Relaxed surfaces of IClLaIr2Ca4 (I4/mcm)

Miller indices refer to the conventional cell with roughly a = 7.7 Å, c = 16.8 Å. A slab's termination, or an adsorbate's site, needn't be the most stable one. Unless it was free, the lattice is the bulk crystal's, which may come from another functional.

A (001) slab (16 Ca, 4 Cl, 4 I, 8 Ir and 4 La atoms), relaxed in r2SCAN with the first 18 atoms held:
36
Lattice="7.705 0 0 0 7.705 0 0 0 30.2093" pbc="T T F"
Ca 2.594 1.258 11.77
Ca 6.447 2.594 11.77
Ca 1.258 5.111 11.77
Ca 5.111 6.447 11.77
I 0 0 13.993
Cl 3.853 0 13.993
Cl 0 3.853 13.993
I 3.853 3.853 13.993
Ca 5.111 1.258 16.216
Ca 1.258 2.594 16.216
Ca 6.447 5.111 16.216
Ca 2.594 6.447 16.216
La 0 0 18.191
Ir 2.9 0.953 18.191
Ir 6.752 2.9 18.191
La 3.853 3.853 18.191
Ir 0.953 4.806 18.191
Ir 4.806 6.752 18.191
Ca 2.506 1.347 7.835
Ca 6.358 2.506 7.835
Ca 1.347 5.199 7.835
Ca 5.199 6.358 7.835
La 0 0 9.759
Ir 4.791 0.938 9.789
Ir 0.938 2.914 9.789
La 3.853 3.853 9.759
Ir 6.767 4.791 9.789
Ir 2.914 6.767 9.789
Ca 5.116 1.264 20.351
Ca 1.264 2.589 20.351
Ca 6.442 5.116 20.351
Ca 2.589 6.442 20.351
I 0 0 21.682
I 3.853 3.853 21.682
Cl 3.853 0 22.311
Cl 0 3.853 22.311

A (312) slab (40 Ca, 10 Cl, 10 I, 20 Ir and 10 La atoms), relaxed in r2SCAN with the first 28 atoms held:
90
Lattice="10.0089 0 0 -1.8541 21.2826 0 0 0 27.34" pbc="T T F"
Ca 1.286 16.97 11.522
Ir 0.362 14.164 11.921
Ca 0.174 0.581 12.239
Ca 8.186 4.135 12.286
I 7.599 9.815 12.5
I 1.668 20.456 12.5
Ca 2.935 4.853 12.714
Ca 0.938 8.408 12.761
Ir -1.105 16.107 13.079
Ca 7.981 13.301 13.478
Ca 5.984 16.855 13.525
La 7.043 1.136 13.67
Ir 5.56 3.804 13.658
Cl 9.082 6.457 13.67
La 1.112 11.778 13.67
Cl 3.15 17.098 13.67
Ir 6.672 19.751 13.682
Ca 6.248 6.7 13.815
Ca 4.251 10.255 13.862
Ir 3.328 7.449 14.261
Ca 1.286 15.148 14.579
Ca -0.711 18.702 14.626
I 0.556 3.099 14.84
I 4.633 13.741 14.84
Ca 3.903 1.692 15.101
Ca 4.046 19.42 15.054
Ir 1.861 9.391 15.419
Ca 0.938 6.585 15.818
I 3.973 2.513 7.839
Ca 7.476 18.339 7.919
Ca 7.17 0.237 8.073
I -0.141 5.31 8.778
Cl 8.857 9.411 8.779
Cl 3.199 19.944 8.781
Ir 4.369 8.315 8.882
La 1.241 14.725 8.902
Ca 0.434 19.847 8.91
Ca 0.281 2.02 9.037
Ca 3.65 5.584 9.002
Ca 1.662 9.38 8.952
La 6.904 3.757 9.192
Ir -0.391 17.127 9.271
Ca 4.548 11.111 9.442
Ca 6.962 7.457 9.516
Ir 7.501 20.685 9.693
Ir 1.871 12.491 9.773
I 4.347 16.344 10.147
Ca -0.666 11.669 10.412
Ca 7.935 15.204 10.44
Ir 7.786 1.536 10.621
Cl 6.425 12.856 10.647
Ca 4.984 19.945 11.089
Ca 4.79 2.18 11.213
Cl 1.937 2.636 11.23
Ir 5.646 5.071 11.21
La 8.235 18.539 11.343
La 4.078 8.046 11.403
Ir 2.42 10.664 11.491
Ca 3.436 13.664 11.703
Ca 8.797 9.892 15.637
Ir -0.197 12.892 15.849
La 8.154 15.509 15.937
La 3.998 5.017 15.997
Ca 9.296 0.092 16.127
Ir 6.587 18.484 16.13
Cl 0.287 20.919 16.11
Ca 7.249 3.61 16.251
Ir 6.301 0.737 16.719
Cl 5.807 10.699 16.693
Ca 4.297 8.351 16.9
Ca 2.889 11.886 16.928
I 7.886 7.212 17.193
Ir 4.731 2.87 17.647
Ir 0.352 11.065 17.567
Ca 5.271 16.098 17.824
Ca 7.684 12.445 17.898
Ir 2.614 6.428 18.069
La 5.329 19.799 18.148
Ca 3.797 0.253 18.303
Ca -1.427 17.972 18.338
Ca 1.789 3.709 18.43
La 0.982 8.83 18.438
Ca 0.561 14.175 18.388
Ir 7.864 15.24 18.458
Cl 9.034 3.611 18.559
Cl 3.376 14.144 18.561
I 2.364 18.245 18.562
Ca 6.916 2.036 19.267
Ca 4.756 5.217 19.421
I -1.749 21.042 19.501

A (110) slab (16 Ca, 4 Cl, 4 I, 8 Ir and 4 La atoms), relaxed in r2SCAN with the first 10 atoms held:
36
Lattice="10.0089 0 0 -4.0774 9.1407 0 0 0 26.5366" pbc="T T F"
Ir 4.449 6.856 11.892
Ca 3.14 1.21 12.324
Ca -0.174 3.36 12.324
La 0 0 13.268
I 6.487 2.285 13.268
La 2.966 4.57 13.268
I -0.556 6.856 13.268
Ca 6.105 5.78 14.213
Ca 2.792 7.931 14.213
Ir 1.483 2.285 14.645
La 6.077 8.781 7.756
I -0.681 6.8 7.923
Ca 0.18 3.588 8.727
Ca 3.16 1.471 8.806
Ir 5.041 7.764 9.66
Ca 4.892 4.653 10.114
Cl 7.731 4.006 10.177
Ca 2.104 6.608 10.183
Cl 5.088 0.173 10.326
Ir 0.804 1.059 10.336
Ca 7.8 0.934 10.42
Ca -2.44 7.186 10.598
Ir 2.138 3.381 10.677
Ca 4.604 2.616 15.939
Ir 5.103 7.952 15.859
Ca 0.757 5.505 16.117
Cl -1.955 4.744 16.211
Ir 3.77 5.629 16.2
Ca 1.926 0.083 16.423
Ca -0.861 2.037 16.354
Cl 0.688 8.576 16.36
Ir 2.075 3.194 16.876
Ca 6.126 6.041 17.73
Ca 3.146 8.158 17.809
I 6.362 2.229 18.613
La 3.111 4.211 18.781

A (312) slab (40 Ca, 10 Cl, 10 I, 20 Ir and 10 La atoms), relaxed in r2SCAN with the first 28 atoms held:
90
Lattice="10.0089 0 0 -1.8541 21.2826 0 0 0 27.1261" pbc="T T F"
Ca 6.248 6.7 11.475
Ca 4.251 10.255 11.522
Ir 3.328 7.449 11.921
Ca 1.286 15.148 12.239
Ca -0.711 18.702 12.286
I 0.556 3.099 12.5
I 4.633 13.741 12.5
Ca 4.046 19.42 12.714
Ca 3.903 1.692 12.761
Ir 1.861 9.391 13.079
Ca 0.938 6.585 13.478
Ca 8.95 10.14 13.525
La 4.077 5.062 13.67
Cl 6.116 10.383 13.67
Ir -0.371 13.036 13.682
La 8.155 15.704 13.67
Ir 6.672 18.371 13.658
Cl 0.185 21.024 13.67
Ca 7.36 21.267 13.815
Ca 7.217 3.539 13.862
Ir 6.294 0.733 14.261
Ca 4.251 8.432 14.579
Ca 2.254 11.987 14.626
I 7.599 7.025 14.84
I 1.668 17.666 14.84
Ca 7.012 12.705 15.054
Ca 5.015 16.259 15.101
Ir 4.827 2.676 15.419
I 5.146 17.061 7.813
I 0.87 6.29 7.945
Ca 0.327 11.633 7.975
Ca 8.184 14.794 8.081
I 1.001 19.78 8.698
Ca 4.77 2.598 8.797
La 3.892 7.68 8.832
Cl 6.088 13.19 8.817
Ir 7.455 1.595 8.884
Cl 1.99 2.43 8.859
Ca 3.309 13.088 8.966
Ca 1.395 16.545 8.997
Ca 4.811 20.147 8.997
La 8.035 18.302 9.178
Ca 7.747 4.419 9.276
Ir 4.995 5.512 9.432
Ir 2.474 10.411 9.352
Ca -0.016 0.68 9.565
Ir 0.391 13.988 9.71
I 7.915 9.945 10.296
Ca 2.456 4.786 10.376
Ca 0.803 8.335 10.421
Ir -1.124 16.077 10.606
Ca 7.898 13.243 11.127
Ca 5.894 16.746 11.206
Cl 3.046 17.199 11.209
Ir 6.776 19.618 11.218
Cl 9.039 6.263 11.252
La 1.035 11.713 11.346
La 7.05 1.368 11.385
Ir 5.366 3.879 11.444
Ca 1.73 3.162 15.621
Ca 2.008 21.141 15.738
Ir 2.781 6.171 15.854
La 1.107 8.797 15.945
La 5.09 19.583 15.994
Cl 3.202 14.247 16.105
Ca 0.345 14.579 16.127
Ir -0.47 11.687 16.238
Ca 8.316 18.143 16.269
Cl 8.808 3.948 16.635
Ir 7.399 15.254 16.688
Ca 7.255 1.639 16.893
Ca 5.862 5.189 16.919
I 0.804 0.471 17.159
Ir 3.334 4.31 17.521
Ir 5.765 17.502 17.675
Ca 8.205 9.285 17.793
Ca 0.634 5.693 17.881
Ir 3.665 21.027 18.043
La 8.166 12.997 18.148
Ca 4.92 14.83 18.226
La 3.944 2.072 18.427
Ca 3.508 7.43 18.413
Ca 1.47 11.194 18.433
I 5.205 11.443 18.411
Ca 2.842 18.302 18.414
Ir 0.805 8.462 18.456
Cl 6.317 7.376 18.636
Cl 0.086 18.159 18.608
Ca 7.965 16.588 19.252
Ca 5.798 19.832 19.437

A (101) slab (32 Ca, 8 Cl, 8 I, 16 Ir and 8 La atoms), relaxed in r2SCAN with the first 30 atoms held:
72
Lattice="10.0089 0 0 -4.0774 14.2228 0 0 0 29.646" pbc="T T F"
Ir 7.792 4.066 12.188
Ir 0.749 11.177 12.188
Ca 4.872 3.506 12.856
Ca -2.171 10.617 12.856
Cl 2.039 3.324 13.072
I 3.522 6.88 13.072
Cl 5.004 10.435 13.072
I -3.522 13.991 13.072
Ca 0.174 5.465 13.289
Ca 3.14 12.576 13.289
Ir 5.56 0.823 13.957
Ir -1.483 7.934 13.957
Ca 8.186 2.124 14.503
Ca 1.143 9.235 14.503
La 7.043 5.411 14.823
La 0 12.522 14.823
Ca 2.935 1.587 15.143
Ca 5.9 8.698 15.143
Ir 5.56 2.888 15.689
Ir -1.483 9.999 15.689
Ca 3.903 5.357 16.357
Ca -3.14 12.468 16.357
Cl 9.082 0.387 16.574
I 0.556 3.942 16.574
Cl 2.039 7.498 16.574
I 3.522 11.054 16.574
Ca 6.248 0.205 16.79
Ca -0.795 7.316 16.79
Ir 6.294 6.756 17.458
Ir -0.749 13.867 17.458
La 2.813 10.535 7.901
Ca -0.769 7.24 8.12
Ca 6.069 0.036 8.236
Ir 1.339 8.898 9.066
Ir 8.283 1.479 9.187
I 5.981 9.914 9.237
Ca 7.188 4.129 9.278
Cl 5.093 6.051 9.348
Ca -0.499 11.18 9.307
Cl -2.15 13.381 9.484
Ca 2.308 6.214 9.586
I 4.003 2.412 9.724
Ca 5.073 13.08 9.75
Ir 2.133 12.225 10.256
Ir -0.671 5.67 10.558
Ca 0.234 2.935 10.719
Ca 3.214 9.7 11.172
La 6.981 1.291 11.352
La -0.044 8.263 11.427
Ca 6.791 6.792 11.534
Ca -0.211 13.877 11.571
Ca 7.255 4.056 18.075
Ca 0.252 11.141 18.112
La 7.087 9.67 18.219
La 4.139 2.42 18.294
Ca 3.829 8.233 18.474
Ca 0.877 0.776 18.927
Ir -2.295 12.263 19.088
Ir 4.91 5.709 19.39
I 7.118 1.299 19.922
Ca 1.97 4.854 19.897
Ca 4.735 11.719 20.06
Cl -0.816 4.553 20.162
Ca 7.542 6.753 20.339
Cl 1.95 11.882 20.298
I 1.062 8.02 20.409
Ca -0.145 13.804 20.368
Ir 2.837 2.232 20.459
Ir 5.704 9.035 20.58
Ca 5.051 3.675 21.41
Ca -2.197 10.693 21.526
La 4.231 7.398 21.745

A (114) slab (32 Ca, 8 Cl, 8 I, 16 Ir and 8 La atoms), relaxed in r2SCAN with the first 26 atoms held:
72
Lattice="10.8966 0 0 5.4483 13.7561 0 0 0 28.9416" pbc="T T F"
Ca 13.621 11.394 12.133
Ca 8.172 4.667 12.33
Cl 2.724 0.404 12.808
Cl 8.172 0.404 12.808
Ir 6.825 7.282 12.808
Ir 9.52 7.282 12.808
Ca 8.172 9.898 13.286
Ca 2.724 3.171 13.483
Ir 2.724 6.215 13.631
Ca 4.504 8.488 14.373
Ca 11.841 8.488 14.373
La 5.448 5.125 14.471
La 10.897 5.125 14.471
I 5.448 12.003 14.471
I 10.897 12.003 14.471
Ca 6.393 1.761 14.569
Ca 9.952 1.761 14.569
Ir 8.172 4.034 15.311
Ca 8.172 7.078 15.459
Ca 2.724 0.351 15.655
Ir 1.376 2.967 16.133
Ir 4.072 2.967 16.133
Cl 8.172 9.845 16.133
Cl 13.621 9.845 16.133
Ca 2.724 5.582 16.612
Ca 13.621 12.611 16.808
Ca 10.176 11.456 7.901
La 5.376 13.219 7.919
Ca 6.592 10.043 7.954
I 5.38 7.134 8.184
Ca 13.624 8.969 8.896
Ir 7.734 12.551 8.863
Ca 2.804 1.623 9.061
Cl 2.648 4.409 9.514
Ir 15.011 11.505 9.511
Cl 8.168 4.719 9.584
Ir 12.341 11.429 9.723
Ca 7.839 0.248 9.914
I 10.635 1.987 10.127
Ca 8.213 7.337 10.129
Ir 8.09 10.478 10.39
I 5.437 2.173 10.799
La 10.908 9.365 11.027
La 5.441 9.286 11.082
Ca 9.92 12.736 11.06
Ca 4.498 5.906 11.177
Ca 11.828 5.933 11.205
Ca 6.235 12.775 11.257
Ir 13.654 8.261 11.962
Ir 8.205 2.024 16.969
Ca 6.177 11.203 17.698
La 10.875 0.924 17.789
Ca 6.455 4.379 17.756
Ca 10.154 4.367 17.919
Ca 9.893 11.34 17.86
La 5.481 1.003 17.959
I 10.837 8.284 18.144
Ir 8.115 13.528 18.551
Ca 2.707 2.865 18.839
Ca 13.251 10.089 19.081
Ir 12.327 12.684 19.205
Cl 12.629 5.35 19.273
I 4.936 8.093 19.257
Cl 8.214 5.923 19.394
Ir 14.991 12.512 19.466
Ca 8.195 8.683 19.894
Ca 8.223 1.401 20.028
Ir 7.64 11.5 20.072
I 5.478 3.128 20.663
Ca 1.012 0.309 20.939
Ca 10.113 12.613 20.987
La 5.334 10.827 21.115

A (301) slab (40 Ca, 10 Cl, 10 I, 20 Ir and 10 La atoms), relaxed in r2SCAN with the first 33 atoms held:
90
Lattice="7.705 0 0 -3.8525 25.4812 0 0 0 28.0268" pbc="T T F"
Ir 0.953 8.738 11.628
Ca 1.258 23.719 11.682
La 3.853 17.182 11.956
Ca -1.258 10.644 12.229
Ir 2.9 0.144 12.283
Ca 5.111 2.143 12.28
Cl 0 21.331 12.59
I 3.853 21.331 12.59
Ca 1.258 15.039 12.901
Ir -0.953 17.038 12.898
Ca 2.594 6.537 12.952
La 0 0 13.225
Ca 2.594 10.442 13.549
Ca 1.258 18.944 13.498
Ir 4.806 8.444 13.552
I 0 4.15 13.86
Cl 3.853 4.15 13.86
Ca 5.111 14.837 14.221
Ca -1.258 23.339 14.17
Ir 0.953 25.337 14.167
La 0 8.3 14.494
Ca 2.594 1.762 14.768
Ir 2.9 16.743 14.822
Ca -2.594 18.742 14.818
I 0 12.449 15.129
Cl 3.853 12.449 15.129
Ca 5.111 6.157 15.44
Ir 2.9 8.155 15.436
Ca 2.594 23.137 15.491
La 0 16.599 15.764
Ca 5.111 10.062 16.037
Ca 6.447 1.56 16.088
Ir -2.9 25.043 16.091
Ca 5.29 7.787 7.653
Ca 3.208 24.429 8.032
Ir 3.145 9.37 8.254
La -0.595 17.864 8.268
Ca 5.166 11.249 8.375
Ca 7.015 2.551 8.628
Cl 3.839 21.878 8.614
I -0.079 21.333 8.759
Ca 1.152 7.456 8.933
Ca 2.583 15.822 8.914
La 3.335 0.724 9.426
Ca 1.093 10.936 9.438
Ir 4.894 17.487 9.445
Ca 2.68 19.467 9.466
Ir -1.065 9.065 9.848
Ir 5.76 0.46 9.927
Cl 0.212 4.852 9.86
I 3.998 4.515 10.107
Ir 0.515 0.433 10.35
Ca -1.282 15.2 10.451
Ca -2.318 23.273 10.557
La 3.856 8.986 10.706
Ir 0.809 17.334 10.757
Ca -1.282 19.36 11.15
I 3.954 12.58 11.308
Cl 0.17 12.955 11.279
Ca 1.521 2.822 11.419
Ca 6.484 6.722 11.539
I 0.31 20.753 16.26
Ca 1.555 5.49 16.373
Cl 4.226 20.917 16.377
Ca 2.888 14.579 16.77
La 0.009 25 17.04
Ca 1.484 10.56 17.103
Ca 2.75 18.64 17.104
Ir 5.006 16.567 17.18
Ir 0.497 7.91 17.35
I 3.81 3.162 17.523
Cl 0.043 3.532 17.843
Ir 5.741 7.739 17.757
Ir 2.811 24.69 17.822
La 3.305 7.922 18.34
Ir 1.239 16.417 18.256
Ca -2.806 22.812 18.523
Ca -0.977 14.574 18.567
Ca 1.158 0.963 18.682
Ca -0.959 18.319 18.793
I 3.935 11.358 18.979
Cl 0.088 12.02 19.111
Ca -0.575 5.86 19.197
Ca 1.1 22.404 19.248
Ca -0.885 9.532 19.546
Ir -0.718 24.564 19.457
La 3.35 16.557 19.611
Cl -1.089 20.855 19.845
Ca 5.481 0.337 20.109
I 2.978 19.972 20.116
